Relaxed structures: amorphous Si71P18Li11 oxide

A learned potential made each cell by melting and quenching, and DFT then relaxed it at 0 K.

A cell of the glass, with its volume free (Li4O65P6Si24), relaxed in r2SCAN+rVV10:
99
Lattice="11.2504 0 0 0 11.2504 0 0 0 11.2504" pbc="T T T"
O 7.223 1.627 0.014
Si 3.594 0.474 0.213
O 7.088 7.766 0.252
O 2.829 10.315 0.309
O 0.187 0.338 0.535
Si 6.631 3.058 0.468
Si 5.542 7.52 0.566
O 5.059 3.037 0.715
O 2.554 3.707 0.764
P 1.975 5.118 1.134
O 6.883 10.525 1.226
O 2.95 6.161 1.415
O 9.321 10.413 1.394
O 3.423 1.277 1.607
Si 3.722 2.877 1.604
O 7.327 3.492 1.86
Si 10.814 10.915 1.85
O 9.406 4.913 2.012
O 5.318 7.641 2.118
O 1.027 4.765 2.324
Li 7.254 7.641 2.267
P 8.001 10.365 2.267
O 0.392 9.618 2.368
P 8.449 4.121 2.761
O 8.005 0.497 3.006
O 10.603 0.732 3.059
O 3.841 3.439 3.067
O 0.538 7.254 3.077
O 7.96 9.174 3.111
Li 4.515 8.929 3.234
P 1.107 8.683 3.392
O 2.557 8.817 3.395
O 9.04 2.858 3.517
Si 0.841 5.718 3.616
Si 9.235 1.264 3.772
O 7.659 4.947 3.831
O 5.412 10.541 3.916
O 5.319 1.754 4.474
O 10.893 5.079 4.478
Si 4.305 3.086 4.606
O 2.165 5.75 4.553
O 0.428 9.029 4.77
O 5.306 4.35 4.932
P 5.312 0.259 5.039
Si 6.822 4.677 5.248
O 9.202 0.801 5.313
O 3.094 2.902 5.567
O 7.57 3.37 5.839
O 6.696 0.226 5.884
O 4.212 0.086 6.025
Si 10.657 4.848 6.072
Li 2.829 1.255 6.185
Si 2.138 5.928 6.16
O 6.984 5.877 6.339
Si 0.878 8.731 6.32
O 1.926 7.521 6.425
Si 8.136 0.467 6.518
O 10.153 3.348 6.48
O 9.489 5.852 6.494
O 0.829 5.174 6.78
O 1.561 10.071 6.875
O 3.433 5.406 6.969
Si 8.625 3.185 7.058
O 10.794 8.434 7.172
Si 8.139 5.858 7.526
O 8.607 10.505 7.501
O 8.284 1.706 7.578
O 2.325 0.95 8.012
O 8.335 4.34 8.153
O 8.705 7.173 8.337
Si 2.009 10.62 8.313
Si 3.3 4.879 8.487
Si 10.136 7.913 8.545
O 2.476 3.516 8.664
O 6.698 6.117 8.963
O 3.125 9.698 9.028
O 4.777 4.543 9.121
Si 8.811 10.522 9.118
Si 2.113 2.069 9.194
O 2.54 6.075 9.254
O 11.194 6.961 9.315
O 0.763 10.649 9.366
O 9.595 9.141 9.478
O 0.579 1.991 9.727
O 9.675 0.481 9.758
Li 7.581 7.717 9.81
P 5.92 5.252 9.911
O 7.365 10.598 9.855
Si 1.317 6.675 10.12
Si 11.221 0.557 10.187
O 3.047 1.517 10.365
O 6.834 4.124 10.487
Si 3.11 9.059 10.553
O 1.828 8.076 10.719
O 4.52 8.382 10.835
O 5.083 0.158 10.933
Si 6.66 0.109 11.09
O 5.265 5.96 11.082
O 0.981 5.501 11.225

A cell of the glass, with its volume free (Li4O65P6Si24), relaxed in r2SCAN+rVV10:
99
Lattice="11.2455 0 0 0 11.2455 0 0 0 11.2455" pbc="T T T"
O 0.416 5.4 0.088
O 4.043 0.427 0.201
Si 5.016 1.757 0.234
O 8.821 5.792 0.211
O 8.882 1.557 0.341
O 6.488 1.112 0.416
Li 10.513 6.806 0.631
O 10.258 8.888 0.78
Si 8.685 9 0.755
O 1.602 0.058 0.884
O 8.103 10.554 1.002
O 10.34 3.578 1.139
Li 0.114 10.238 1.32
O 4.58 2.729 1.409
Si 9.328 2.434 1.647
O 7.976 8.136 1.923
O 8.025 3.036 2.371
O 7.371 5.619 2.541
O 10.174 1.422 2.596
O 9.854 6.487 2.875
Si 8.261 6.911 2.908
Si 4.531 2.948 3.007
Si 7.338 4.193 3.311
O 3.035 3.42 3.395
O 5.75 3.88 3.477
O 0.742 4.91 3.546
O 4.815 1.505 3.651
Si 10.974 6.121 4.002
Si 10.611 1.527 4.157
O 0.58 7.509 4.177
O 0.976 1.308 4.293
Si 2.113 4.411 4.275
O 7.819 7.442 4.382
O 2.98 5.731 4.453
O 8.116 4.33 4.695
O 3.169 8.217 4.736
O 10.077 2.887 4.77
O 5.357 6.49 4.811
O 1.31 10.017 4.798
O 9.954 0.255 4.917
Si 1.581 8.447 5.035
O 5.705 10.76 4.951
Si 4.806 0.844 5.101
Si 3.842 6.813 5.229
Si 1.701 0.266 5.309
O 10.238 5.59 5.344
O 3.274 0.514 5.453
Si 6.665 7.178 5.459
Si 9.505 4.129 5.715
O 1.853 3.816 5.766
O 8.092 9.929 5.835
O 5.979 8.49 6.111
Si 6.502 9.976 6.112
Si 9.085 11.131 6.205
O 5.54 1.764 6.261
O 8.184 1.178 6.641
O 7.269 6.321 6.643
O 1.307 8.027 6.591
O 1.109 0.498 6.799
O 3.567 6.705 6.848
O 10.758 3.727 6.956
O 8.441 4.043 7.064
Si 1.06 4.074 7.166
Si 6.691 1.218 7.296
O 10.031 10.669 7.432
Si 2.118 6.977 7.532
O 6.261 10.871 7.49
Si 7.448 5.161 7.673
O 1.335 5.594 7.72
Si 0.183 11.203 7.985
O 3.462 9.883 8.066
O 6.031 4.516 8.222
O 1.682 3.085 8.315
Li 9.618 3.056 8.348
O 6.828 2.127 8.61
O 6.471 8.112 8.677
O 0.958 9.956 8.728
Li 5.292 9.648 8.779
P 2.393 9.392 8.949
O 11.19 1.196 9.02
O 8.197 5.731 9.023
O 2.249 7.84 8.968
Si 6.148 3.379 9.373
Si 1.173 2.165 9.524
O 7.924 0.037 9.819
O 2.335 1.012 9.852
O 10.238 3.807 9.864
O 4.903 2.684 10.14
P 6.585 8.127 10.156
O 7.085 4.112 10.545
P 7.738 5.57 10.502
O 2.688 9.826 10.454
O 8.065 8.478 10.577
O 6.515 6.546 10.686
O 5.568 8.961 10.841
O 1.005 2.947 10.931
P 2.598 0.057 11.054
P 11.078 4.069 11.073
P 7.847 0.443 11.215

A cell of the glass, with its volume free (Li4O65P6Si24), relaxed in r2SCAN+rVV10:
99
Lattice="11.0964 0 0 0 11.0964 0 0 0 11.0964" pbc="T T T"
Si 0.206 1.317 0.014
O 7.323 9.82 0.124
O 0.484 10.832 0.18
Si 5.923 1.685 0.441
Si 10.632 9.712 0.891
O 7.143 1.021 1.255
Li 10.336 5.369 1.349
O 8.444 7.496 1.283
O 4.871 2.472 1.378
Si 3.557 3.394 1.383
Si 4.329 8.319 1.425
Si 7.805 10.625 1.44
O 11.044 2.043 1.508
O 9.441 10.675 1.492
O 0.812 4.41 1.567
Li 7.633 5.793 1.672
O 2.815 8.853 1.677
O 2.339 2.416 1.924
O 0.249 8.649 1.894
P 0.939 3.067 2.149
O 4.521 6.848 2.077
O 5.298 9.25 2.287
O 3.597 4.528 2.514
Si 1.635 8.305 2.638
O 9.084 5.077 2.696
O 7.526 10.081 2.933
Si 3.512 6.044 3.014
O 2.029 6.754 2.975
O 0.573 0.099 3.112
Li 9.914 0.917 3.134
Si 6.187 9.504 3.631
O 0.731 3.026 3.684
O 6.517 3.359 3.878
O 2.963 0.021 3.994
O 8.552 1.746 4.096
O 1.563 9.101 4.086
P 1.501 10.678 4.131
Si 9.273 5.263 4.243
O 5.462 10.629 4.507
P 7.702 2.846 4.629
O 4.081 6.104 4.557
O 6.502 8.199 4.558
O 10.881 5.284 4.701
Si 0.82 4.094 4.949
O 8.576 6.591 4.874
O 8.64 4.015 5.129
Si 4.12 0.086 5.236
Li 5.15 2.919 5.202
O 2.388 4.531 5.225
O 1.048 0.033 5.532
Si 7.442 7.416 5.642
O 4.172 1.531 5.805
P 3.307 5.659 5.856
O 7.015 2.441 6.055
O 0.469 3.148 6.169
O 3.676 9.978 6.279
O 7.686 11.056 6.495
O 6.575 6.423 6.629
O 2.601 6.698 6.576
O 8.178 8.486 6.604
O 4.452 4.921 6.707
O 10.13 10.268 6.89
Si 0.491 10.878 7.042
Si 7.215 1.324 7.207
Si 8.595 9.917 7.182
Si 0.618 2.826 7.716
Si 5.648 5.616 7.67
O 1.445 9.808 7.742
O 0.579 1.199 7.82
Si 3.059 9.787 7.758
O 5.901 1.037 8.067
O 8.352 1.823 8.244
O 1.873 3.568 8.438
O 10.432 3.429 8.46
O 3.485 8.462 8.541
O 6.425 4.436 8.557
O 3.552 11.001 8.694
O 8.381 10.015 8.786
O 5.046 6.509 8.851
O 6.03 8.974 9.015
Si 4.679 0.946 9.089
O 3.953 2.373 9.202
Si 9.275 2.661 9.234
Si 4.77 8.013 9.366
Si 2.598 2.999 9.772
Si 7.456 9.135 9.766
O 8.455 3.907 9.9
O 8.089 7.63 9.897
P 6.94 4.195 10.044
O 9.924 1.658 10.333
O 1.503 1.977 10.425
O 6.416 2.782 10.416
O 5.206 0.577 10.598
O 9.992 6.209 10.82
O 10.014 8.752 10.836
O 3.128 3.94 11.002
O 6.649 5.223 11.047
O 4.583 8.152 10.956
P 9.156 7.403 11.066

A cell of the glass, with its volume free (Li3O67P7Si24), relaxed in r2SCAN+rVV10:
101
Lattice="11.5419 0 0 0 11.5419 0 0 0 11.5419" pbc="T T T"
O 10.687 9.178 0.072
O 9.715 0.047 0.172
P 11.024 7.699 0.339
O 2.477 5.333 0.405
O 9.64 6.95 0.709
O 3.153 8.358 0.695
O 8.673 4.263 0.764
Si 9.716 10.208 1.019
O 8.374 9.471 1.329
O 1.727 10.18 1.673
Si 2.345 4.639 1.771
O 0.668 0.995 1.928
O 11.512 7.517 1.889
P 2.908 9.197 1.861
O 1.079 3.606 1.956
O 10.139 2.654 2.245
O 3.653 3.742 2.227
O 4.143 10.113 2.22
Si 9.162 3.941 2.277
Si 10.073 6.771 2.32
O 10.697 10.429 2.317
Si 0.181 2.428 2.521
Si 0.612 11.042 2.523
O 10.056 5.229 2.743
O 3.875 1.166 2.807
O 2.127 5.705 3.041
Li 7.883 9.189 3.113
O 6.179 0.014 3.245
O 7.887 3.752 3.22
O 2.589 8.42 3.186
Si 4.582 11.334 3.197
Si 3.986 2.708 3.387
O 9.264 7.593 3.451
O 5.467 2.96 3.945
Si 2.637 6.923 3.895
O 8.44 10.861 4.017
O 0.325 2.271 4.121
O 6.175 8.409 4.083
O 1.099 10.916 4.065
O 4.251 6.725 4.208
P 7.274 0.11 4.409
Si 6.987 3.15 4.429
O 7.583 1.619 4.636
O 2.923 2.788 4.608
O 4.044 10.913 4.698
P 5.285 7.626 4.949
Si 9.332 7.221 5.072
Si 1.474 2.454 5.224
O 10.789 6.511 5.293
O 1.824 7.059 5.279
O 8.113 6.291 5.422
O 6.501 11.138 5.621
O 7.082 4.094 5.708
O 4.243 8.613 5.741
Si 1.12 11.104 5.664
O 9.413 8.664 5.828
P 3.879 10.095 5.978
O 1.546 1.057 6.066
O 0.972 3.654 6.139
O 5.848 6.78 6.066
Si 0.517 6.893 6.23
O 2.371 10.141 6.276
O 11.253 10.673 6.301
Si 7.002 5.549 6.513
Si 10.513 9.318 6.818
O 5.899 1.549 7.031
O 0.194 8.282 6.99
O 4.7 10.59 7.142
Si 6.221 11.464 7.294
O 0.727 5.847 7.421
Si 1.098 4.298 7.597
O 5.813 4.989 7.618
O 7.693 10.677 7.585
O 8.101 5.897 7.787
O 2.609 4.169 8.117
O 9.788 9.596 8.239
Si 5.567 1.782 8.638
O 0.146 3.521 8.641
P 8.618 10.467 8.811
O 5.966 0.248 8.975
O 4.007 2.099 8.954
O 9.331 0.295 9.061
Si 5.823 4.526 9.146
O 6.426 3.008 9.268
P 8.179 6.017 9.328
Si 3.248 3.456 9.422
O 9.151 4.87 9.739
O 8.57 7.338 9.808
O 4.391 4.505 9.906
O 6.803 5.57 9.948
O 8 9.932 10.016
Si 0.453 2.945 10.135
O 11.434 1.418 10.224
Si 9.876 0.994 10.438
O 2.042 3.003 10.41
O 9.002 2.344 10.578
O 0.373 7.129 10.879
Si 9.454 3.846 10.959
O 11.07 3.83 11.145
Li 7.962 8.529 11.204
Li 2.277 6.938 11.251

A cell of the glass, with its volume free (Li4O67P6Si25), relaxed in r2SCAN+rVV10:
102
Lattice="11.383 0 0 0 11.383 0 0 0 11.383" pbc="T T T"
Si 6.317 2.123 0.097
O 10.046 9.265 0.099
O 3.408 4.629 0.216
Si 6.766 8.827 0.233
O 2.473 10.441 0.154
O 5.144 8.742 0.43
Si 1.813 4.752 0.453
O 7.825 2.373 0.619
P 1.468 7.563 0.628
Si 9.124 1.374 0.707
O 2.936 8.101 0.714
O 5.413 1.363 1.212
O 10.501 2.046 1.208
O 1.615 6.153 1.243
O 1.747 1.216 1.311
O 1.284 3.639 1.445
Si 10.82 9.314 1.433
P 1.856 11.071 1.398
O 7.396 9.275 1.617
O 0.399 10.689 1.612
O 8.727 0.156 1.674
Li 4.538 7.258 1.789
O 0.643 8.235 1.763
Si 0.548 2.297 1.868
O 5.473 3.507 2.536
Si 8.45 10.157 2.46
O 9.962 4.713 2.592
O 2.74 10.623 2.576
Si 5.295 1.938 2.746
O 9.851 9.379 2.753
O 5.281 6.151 2.967
O 3.919 1.369 3.446
O 0.437 2.163 3.456
O 6.524 1.353 3.628
Si 5.354 4.743 3.618
O 5.154 10.517 3.83
Si 3.669 11.183 3.844
P 10.108 5.358 3.907
O 7.798 10.439 3.897
O 10.836 6.66 4.034
O 3.922 4.205 4.298
Si 6.513 11.285 4.336
Li 1.127 7.336 4.402
O 8.731 5.616 4.646
Li 10.392 8.443 4.64
O 6.451 4.387 4.791
O 2.132 5.902 4.795
Si 0.312 2.949 4.871
O 10.775 4.267 4.916
O 0.885 9.061 5.074
O 1.84 3.399 5.248
P 2.774 4.647 5.188
O 2.952 10.779 5.191
Si 7.517 5.264 5.628
O 6.556 0.132 5.937
O 11.152 1.869 5.924
O 9.085 8.501 6.047
Si 1.798 9.911 6.033
O 6.677 6.56 6.087
O 10.029 10.794 6.102
O 3.401 4.718 6.613
O 6.13 9.056 6.583
Si 11.075 0.484 6.757
O 1.119 11.156 6.862
O 8.105 4.567 6.984
P 9.519 9.554 6.997
Si 6.751 10.427 7.098
Si 6.062 7.552 7.155
O 2.557 9.011 7.177
O 4.515 7.287 7.482
O 8.231 10.253 7.685
O 1.332 4.132 8.079
Si 2.713 4.982 8.063
O 10.464 9.238 8.095
O 10.434 0.827 8.185
Si 3.179 7.916 8.155
O 2.332 6.531 8.355
O 5.854 10.943 8.383
Si 8.714 4.396 8.466
O 6.819 7.431 8.589
O 10.256 4.913 8.657
O 8.716 2.805 8.83
O 3.807 4.344 9.07
Si 0.203 4.185 9.238
Si 9.902 1.793 9.32
O 7.824 5.21 9.561
O 3.492 8.607 9.599
O 11.167 2.716 9.763
Si 6.879 6.471 9.887
Li 10.767 8.705 9.856
P 5.919 11.01 9.903
O 6.394 1.035 10.23
O 5.414 5.943 10.37
O 6.953 10.005 10.448
Si 4.567 4.568 10.472
O 0.949 4.869 10.495
O 4.552 10.738 10.474
O 9.396 0.904 10.564
O 0.89 7.707 10.671
O 5.602 3.388 10.822
O 7.38 7.441 11.091
Si 3.723 9.278 11.057

A cell of the glass, with its volume free (Li4O67P6Si25), relaxed in r2SCAN+rVV10:
102
Lattice="11.3342 0 0 0 11.3342 0 0 0 11.3342" pbc="T T T"
Li 9.438 6.489 0.033
Li 8.691 0.341 0.13
O 0.618 8.568 0.241
O 10.376 10.56 0.219
O 2.77 1.046 0.565
O 8.234 5.267 0.637
O 3.398 9.933 0.608
O 7.347 1.858 0.788
O 9.565 8.178 0.811
P 10.59 9.246 0.866
Si 5.338 7.08 1.062
O 6.531 8.158 1.068
O 7.708 10.392 1.204
O 5.971 5.678 1.711
P 7.456 5.23 1.873
Si 2.152 1.364 2.021
O 0.114 3.794 1.961
O 2.456 5.386 1.95
O 4.087 7.507 1.989
P 6.981 9.404 2.016
O 0.513 1.224 2.095
P 7.748 2.279 2.12
O 9.297 2.158 2.288
O 11.105 9.496 2.347
Li 4.044 9.812 2.282
O 2.503 2.88 2.474
O 7.362 3.787 2.503
Si 10.861 2.412 2.625
Si 1.573 4.206 2.596
Si 2.879 6.737 2.742
O 1.562 7.637 2.699
O 5.786 9.803 2.805
O 7.997 8.693 3.031
O 2.882 0.395 3.091
O 8.028 6.032 3.067
O 7.119 1.552 3.331
Si 0.235 8.272 3.329
O 10.305 7.275 3.452
Si 8.705 7.405 3.663
O 1.224 4.623 4.138
O 10.973 2.569 4.241
O 3.415 6.438 4.219
Si 3.395 0.427 4.638
O 4.987 0.636 4.623
Si 6.258 1.612 4.736
O 0.676 8.771 4.77
O 5.787 3.132 5.043
Si 0.215 3.814 5.138
O 2.898 10.297 5.129
O 8.425 7.42 5.24
O 5.724 5.731 5.375
O 2.753 1.583 5.551
Si 4.247 6.395 5.587
O 10.343 4.729 5.683
Si 1.508 9.709 5.755
O 7.234 1.126 5.906
Si 6.267 4.335 6.037
O 0.477 10.902 6.077
O 7.858 4.243 6.195
O 4.356 7.901 6.17
O 1.033 3.302 6.415
O 3.432 5.449 6.637
Si 8.713 7.582 6.804
Si 2.144 2.246 6.903
Si 9.26 4.677 6.904
O 2.016 8.833 7.026
O 10.014 8.532 7.105
O 10.231 1.361 7.284
Si 3.594 8.638 7.4
Si 0.105 0.327 7.455
Si 7.239 0.86 7.5
O 5.557 4.221 7.503
O 9.039 6.164 7.487
O 7.408 8.22 7.547
O 7.992 10.773 7.707
O 3.254 3.021 7.761
Si 3.975 4.453 7.815
O 4.198 10.078 7.767
O 1.463 1.134 7.856
O 5.732 0.742 8.088
O 9.766 3.771 8.123
O 7.952 2.014 8.333
O 11.063 10.515 8.543
Si 9.564 2.203 8.573
Si 10.407 9.052 8.598
Si 7.62 9.461 8.58
O 3.815 7.718 8.69
Si 5.077 10.84 8.891
O 3.665 5.148 9.244
O 0.161 7.998 9.228
O 8.984 9.09 9.418
O 6.269 9.818 9.405
Si 3.604 6.645 9.842
O 10.088 1.659 9.945
O 4.211 0.089 10.116
O 1.757 10.862 10.21
Li 0.028 0.326 10.383
O 2.15 7.018 10.484
P 0.648 7.362 10.575
O 11.195 6.18 10.937
O 4.779 6.767 10.932
P 2.968 11.03 11.036
